Relaxed structures from a DFT study of CH3O adsorbed on Ru(10-15)

They can include metastable forms and reference structures, such as a clean host or a free molecule. Learned potentials proposed many of the starting structures, and made any amorphous part.

A slab (CH3ORu80), relaxed in rev-vdW-DF2 with the first 40 atoms held:
85
Lattice="12.5651 0 0 -1.1695 10.7792 0 0 0 25" pbc="T T F"
Ru 6.883 0.747 6
Ru 6.591 3.442 6
Ru 6.299 6.136 6
Ru 6.006 8.831 6
Ru 0.308 0.034 6.134
Ru 0.016 2.728 6.134
Ru -0.276 5.423 6.134
Ru -0.569 8.118 6.134
Ru 4.544 1.856 6.803
Ru 4.252 4.551 6.803
Ru 3.96 7.246 6.803
Ru 3.667 9.941 6.803
Ru 10.535 1.143 6.937
Ru 10.242 3.838 6.937
Ru 9.95 6.533 6.937
Ru 9.657 9.227 6.937
Ru 2.498 0.271 7.607
Ru 2.205 2.966 7.607
Ru 1.913 5.661 7.607
Ru 1.621 8.355 7.607
Ru 8.196 2.252 7.741
Ru 7.903 4.947 7.741
Ru 7.611 7.642 7.741
Ru 7.318 10.337 7.741
Ru 0.159 1.381 8.411
Ru -0.134 4.075 8.411
Ru -0.426 6.77 8.411
Ru -0.718 9.465 8.411
Ru 6.149 0.667 8.544
Ru 5.857 3.362 8.544
Ru 5.564 6.057 8.544
Ru 5.272 8.752 8.544
Ru 10.385 2.49 9.214
Ru 10.092 5.185 9.214
Ru 9.8 7.88 9.214
Ru 9.508 10.574 9.214
Ru 3.81 1.777 9.348
Ru 3.518 4.471 9.348
Ru 3.225 7.166 9.348
Ru 2.933 9.861 9.348
Ru 8.348 0.906 10.009
Ru 8.055 3.599 10.01
Ru 7.76 6.295 10.014
Ru 7.47 8.992 10.01
Ru 1.769 0.191 10.111
Ru 1.476 2.884 10.112
Ru 1.18 5.581 10.111
Ru 0.89 8.278 10.111
Ru 6.005 2.018 10.789
Ru 5.703 4.701 10.804
Ru 5.409 7.413 10.804
Ru 5.128 10.097 10.79
Ru 11.968 1.299 10.936
Ru 11.679 3.992 10.932
Ru 11.381 6.688 10.932
Ru 11.093 9.385 10.934
Ru 3.341 5.816 11.602
Ru 3.927 0.426 11.655
Ru 9.633 2.407 11.738
Ru 3.639 3.132 11.661
Ru 9.328 5.101 11.745
Ru 9.035 7.799 11.747
Ru 3.056 8.501 11.661
Ru 8.757 10.494 11.738
Ru 1.581 1.53 12.323
Ru 1.285 4.228 12.318
Ru 0.987 6.923 12.318
Ru 0.7 9.621 12.324
Ru 7.552 0.821 12.466
Ru 7.252 3.521 12.478
Ru 7.01 6.214 12.452
Ru 6.669 8.898 12.477
Ru 11.893 2.657 13.079
Ru 11.593 5.346 13.078
Ru 11.302 8.042 13.077
Ru 11.018 10.739 13.081
Ru 5.324 1.952 13.22
Ru 4.449 10.015 13.22
Ru 5.015 4.559 13.288
Ru 4.707 7.404 13.288
O 4.622 5.955 14.736
H 2.562 5.768 15.1
C 3.515 5.836 15.649
H 3.66 4.93 16.256
H 3.508 6.721 16.303

A slab (CH3ORu80), relaxed in rev-vdW-DF2 with the first 40 atoms held:
85
Lattice="12.5651 0 0 -1.1695 10.7792 0 0 0 25" pbc="T T F"
Ru 6.883 0.747 6
Ru 6.591 3.442 6
Ru 6.299 6.136 6
Ru 6.006 8.831 6
Ru 0.308 0.034 6.134
Ru 0.016 2.728 6.134
Ru -0.276 5.423 6.134
Ru -0.569 8.118 6.134
Ru 4.544 1.856 6.803
Ru 4.252 4.551 6.803
Ru 3.96 7.246 6.803
Ru 3.667 9.941 6.803
Ru 10.535 1.143 6.937
Ru 10.242 3.838 6.937
Ru 9.95 6.533 6.937
Ru 9.657 9.227 6.937
Ru 2.498 0.271 7.607
Ru 2.205 2.966 7.607
Ru 1.913 5.661 7.607
Ru 1.621 8.355 7.607
Ru 8.196 2.252 7.741
Ru 7.903 4.947 7.741
Ru 7.611 7.642 7.741
Ru 7.318 10.337 7.741
Ru 0.159 1.381 8.411
Ru -0.134 4.075 8.411
Ru -0.426 6.77 8.411
Ru -0.718 9.465 8.411
Ru 6.149 0.667 8.544
Ru 5.857 3.362 8.544
Ru 5.564 6.057 8.544
Ru 5.272 8.752 8.544
Ru 10.385 2.49 9.214
Ru 10.092 5.185 9.214
Ru 9.8 7.88 9.214
Ru 9.508 10.574 9.214
Ru 3.81 1.777 9.348
Ru 3.518 4.471 9.348
Ru 3.225 7.166 9.348
Ru 2.933 9.861 9.348
Ru 8.348 0.905 10.009
Ru 8.058 3.601 10.012
Ru 7.763 6.297 10.009
Ru 7.471 8.991 10.01
Ru 1.765 0.196 10.119
Ru 1.475 2.881 10.111
Ru 1.181 5.586 10.111
Ru 0.889 8.27 10.119
Ru 6.004 2.015 10.794
Ru 5.707 4.71 10.797
Ru 5.42 7.405 10.793
Ru 5.122 10.1 10.797
Ru 11.967 1.299 10.946
Ru 11.691 3.995 10.939
Ru 11.383 6.688 10.946
Ru 11.088 9.383 10.935
Ru 3.929 0.424 11.644
Ru 3.634 3.117 11.647
Ru 3.34 5.818 11.65
Ru 3.052 8.514 11.643
Ru 9.636 2.404 11.722
Ru 9.342 5.108 11.721
Ru 9.043 7.793 11.743
Ru 8.75 10.497 11.742
Ru 1.551 1.539 12.337
Ru 1.334 4.234 12.296
Ru 0.967 6.91 12.337
Ru 0.701 9.618 12.322
Ru 7.552 0.821 12.47
Ru 7.252 3.516 12.473
Ru 6.967 6.209 12.469
Ru 6.672 8.905 12.472
Ru 11.894 2.691 13.127
Ru 11.611 5.313 13.127
Ru 11.3 8.061 13.087
Ru 11.012 10.72 13.087
Ru 5.323 1.94 13.228
Ru 5.032 4.637 13.232
Ru 4.736 7.33 13.228
Ru 4.446 10.026 13.232
O 11.354 3.96 14.676
H 9.294 3.756 14.994
C 10.236 3.842 15.563
H 10.371 2.945 16.186
H 10.198 4.735 16.205

A slab (CH3ORu80), relaxed in rev-vdW-DF2 with the first 40 atoms held:
85
Lattice="12.5651 0 0 -1.1695 10.7792 0 0 0 25" pbc="T T F"
Ru 6.883 0.747 6
Ru 6.591 3.442 6
Ru 6.299 6.136 6
Ru 6.006 8.831 6
Ru 0.308 0.034 6.134
Ru 0.016 2.728 6.134
Ru -0.276 5.423 6.134
Ru -0.569 8.118 6.134
Ru 4.544 1.856 6.803
Ru 4.252 4.551 6.803
Ru 3.96 7.246 6.803
Ru 3.667 9.941 6.803
Ru 10.535 1.143 6.937
Ru 10.242 3.838 6.937
Ru 9.95 6.533 6.937
Ru 9.657 9.227 6.937
Ru 2.498 0.271 7.607
Ru 2.205 2.966 7.607
Ru 1.913 5.661 7.607
Ru 1.621 8.355 7.607
Ru 8.196 2.252 7.741
Ru 7.903 4.947 7.741
Ru 7.611 7.642 7.741
Ru 7.318 10.337 7.741
Ru 0.159 1.381 8.411
Ru -0.134 4.075 8.411
Ru -0.426 6.77 8.411
Ru -0.718 9.465 8.411
Ru 6.149 0.667 8.544
Ru 5.857 3.362 8.544
Ru 5.564 6.057 8.544
Ru 5.272 8.752 8.544
Ru 10.385 2.49 9.214
Ru 10.092 5.185 9.214
Ru 9.8 7.88 9.214
Ru 9.508 10.574 9.214
Ru 3.81 1.777 9.348
Ru 3.518 4.471 9.348
Ru 3.225 7.166 9.348
Ru 2.933 9.861 9.348
Ru 8.348 0.904 10.011
Ru 8.053 3.601 10.008
Ru 7.763 6.297 10.01
Ru 7.473 8.991 10.009
Ru 1.766 0.19 10.11
Ru 1.475 2.886 10.113
Ru 1.181 5.582 10.11
Ru 0.89 8.276 10.112
Ru 5.993 2.004 10.801
Ru 5.699 4.719 10.8
Ru 5.419 7.403 10.791
Ru 5.127 10.102 10.79
Ru 11.972 1.297 10.933
Ru 11.672 3.993 10.934
Ru 11.385 6.69 10.934
Ru 11.09 9.384 10.936
Ru 3.638 3.121 11.607
Ru 3.933 0.43 11.656
Ru 9.623 2.405 11.743
Ru 9.329 5.105 11.746
Ru 3.348 5.814 11.656
Ru 9.047 7.798 11.739
Ru 3.049 8.51 11.651
Ru 8.755 10.492 11.74
Ru 1.583 1.535 12.317
Ru 1.284 4.227 12.316
Ru 0.993 6.926 12.323
Ru 0.703 9.615 12.323
Ru 7.304 3.52 12.445
Ru 7.533 0.827 12.479
Ru 6.95 6.2 12.478
Ru 6.675 8.905 12.468
Ru 11.89 2.651 13.079
Ru 11.597 5.349 13.078
Ru 11.309 8.044 13.08
Ru 11.015 10.741 13.079
Ru 4.743 7.33 13.225
Ru 4.451 10.027 13.224
Ru 5.322 1.891 13.287
Ru 5.017 4.686 13.285
O 5.068 3.279 14.785
H 6.933 3.492 15.725
C 5.868 3.368 15.976
H 5.73 2.446 16.559
H 5.524 4.231 16.565

A slab (CH3ORu80), relaxed in rev-vdW-DF2 with the first 40 atoms held:
85
Lattice="12.5651 0 0 -1.1695 10.7792 0 0 0 25" pbc="T T F"
Ru 6.883 0.747 6
Ru 6.591 3.442 6
Ru 6.299 6.136 6
Ru 6.006 8.831 6
Ru 0.308 0.034 6.134
Ru 0.016 2.728 6.134
Ru -0.276 5.423 6.134
Ru -0.569 8.118 6.134
Ru 4.544 1.856 6.803
Ru 4.252 4.551 6.803
Ru 3.96 7.246 6.803
Ru 3.667 9.941 6.803
Ru 10.535 1.143 6.937
Ru 10.242 3.838 6.937
Ru 9.95 6.533 6.937
Ru 9.657 9.227 6.937
Ru 2.498 0.271 7.607
Ru 2.205 2.966 7.607
Ru 1.913 5.661 7.607
Ru 1.621 8.355 7.607
Ru 8.196 2.252 7.741
Ru 7.903 4.947 7.741
Ru 7.611 7.642 7.741
Ru 7.318 10.337 7.741
Ru 0.159 1.381 8.411
Ru -0.134 4.075 8.411
Ru -0.426 6.77 8.411
Ru -0.718 9.465 8.411
Ru 6.149 0.667 8.544
Ru 5.857 3.362 8.544
Ru 5.564 6.057 8.544
Ru 5.272 8.752 8.544
Ru 10.385 2.49 9.214
Ru 10.092 5.185 9.214
Ru 9.8 7.88 9.214
Ru 9.508 10.574 9.214
Ru 3.81 1.777 9.348
Ru 3.518 4.471 9.348
Ru 3.225 7.166 9.348
Ru 2.933 9.861 9.348
Ru 8.349 0.906 10.01
Ru 8.056 3.6 10.009
Ru 7.765 6.295 10.012
Ru 7.471 8.992 10.009
Ru 1.766 0.185 10.119
Ru 1.472 2.891 10.119
Ru 1.183 5.575 10.111
Ru 0.889 8.281 10.111
Ru 5.999 2.016 10.797
Ru 5.712 4.71 10.794
Ru 5.414 7.405 10.797
Ru 5.128 10.1 10.793
Ru 11.966 1.299 10.935
Ru 11.675 3.993 10.946
Ru 11.398 6.69 10.939
Ru 11.091 9.383 10.946
Ru 3.929 0.429 11.643
Ru 3.637 3.119 11.644
Ru 3.341 5.812 11.647
Ru 3.047 8.513 11.65
Ru 9.627 2.413 11.742
Ru 9.344 5.099 11.722
Ru 9.05 7.803 11.721
Ru 8.751 10.488 11.743
Ru 1.578 1.533 12.322
Ru 1.258 4.234 12.337
Ru 1.041 6.929 12.296
Ru 0.674 9.605 12.337
Ru 7.55 0.82 12.472
Ru 7.26 3.516 12.47
Ru 6.96 6.21 12.473
Ru 6.674 8.904 12.469
Ru 11.889 2.635 13.086
Ru 11.602 5.385 13.127
Ru 11.318 8.008 13.127
Ru 11.008 10.756 13.087
Ru 5.323 1.941 13.232
Ru 5.031 4.635 13.228
Ru 4.74 7.332 13.232
Ru 4.444 10.025 13.228
O 11.06 6.654 14.675
H 9.004 6.41 14.99
C 9.941 6.533 15.56
H 10.095 5.656 16.207
H 9.877 7.441 16.179

A slab (CH3ORu80), relaxed in rev-vdW-DF2 with the first 40 atoms held:
85
Lattice="12.5651 0 0 -1.1695 10.7792 0 0 0 25" pbc="T T F"
Ru 6.883 0.747 6
Ru 6.591 3.442 6
Ru 6.299 6.136 6
Ru 6.006 8.831 6
Ru 0.308 0.034 6.134
Ru 0.016 2.728 6.134
Ru -0.276 5.423 6.134
Ru -0.569 8.118 6.134
Ru 4.544 1.856 6.803
Ru 4.252 4.551 6.803
Ru 3.96 7.246 6.803
Ru 3.667 9.941 6.803
Ru 10.535 1.143 6.937
Ru 10.242 3.838 6.937
Ru 9.95 6.533 6.937
Ru 9.657 9.227 6.937
Ru 2.498 0.271 7.607
Ru 2.205 2.966 7.607
Ru 1.913 5.661 7.607
Ru 1.621 8.355 7.607
Ru 8.196 2.252 7.741
Ru 7.903 4.947 7.741
Ru 7.611 7.642 7.741
Ru 7.318 10.337 7.741
Ru 0.159 1.381 8.411
Ru -0.134 4.075 8.411
Ru -0.426 6.77 8.411
Ru -0.718 9.465 8.411
Ru 6.149 0.667 8.544
Ru 5.857 3.362 8.544
Ru 5.564 6.057 8.544
Ru 5.272 8.752 8.544
Ru 10.385 2.49 9.214
Ru 10.092 5.185 9.214
Ru 9.8 7.88 9.214
Ru 9.508 10.574 9.214
Ru 3.81 1.777 9.348
Ru 3.518 4.471 9.348
Ru 3.225 7.166 9.348
Ru 2.933 9.861 9.348
Ru 8.349 0.906 10.009
Ru 8.056 3.6 10.007
Ru 7.762 6.296 10.009
Ru 7.47 8.992 10.009
Ru 1.768 0.187 10.115
Ru 1.475 2.887 10.114
Ru 1.183 5.582 10.114
Ru 0.889 8.277 10.112
Ru 6.001 2.015 10.794
Ru 5.71 4.71 10.795
Ru 5.416 7.406 10.796
Ru 5.127 10.098 10.794
Ru 11.967 1.3 10.937
Ru 11.683 3.991 10.943
Ru 11.388 6.698 10.941
Ru 11.096 9.378 10.945
Ru 3.929 0.429 11.643
Ru 3.634 3.119 11.647
Ru 3.345 5.813 11.644
Ru 9.626 2.41 11.741
Ru 9.334 5.104 11.723
Ru 9.057 7.796 11.716
Ru 3.048 8.509 11.65
Ru 8.755 10.492 11.734
Ru 1.581 1.525 12.319
Ru 1.296 4.229 12.321
Ru 1.001 6.929 12.319
Ru 0.702 9.618 12.327
Ru 7.55 0.822 12.47
Ru 7.26 3.515 12.468
Ru 6.963 6.207 12.47
Ru 6.674 8.905 12.47
Ru 11.899 2.641 13.086
Ru 11.599 5.327 13.105
Ru 11.345 8.003 13.144
Ru 11.011 10.776 13.089
Ru 5.323 1.941 13.23
Ru 5.033 4.636 13.23
Ru 4.74 7.331 13.23
Ru 4.445 10.026 13.228
H 9.876 5.844 15.027
O 10.867 7.679 14.983
H 11.73 5.731 15.074
C 10.798 6.347 15.384
H 10.84 6.27 16.486
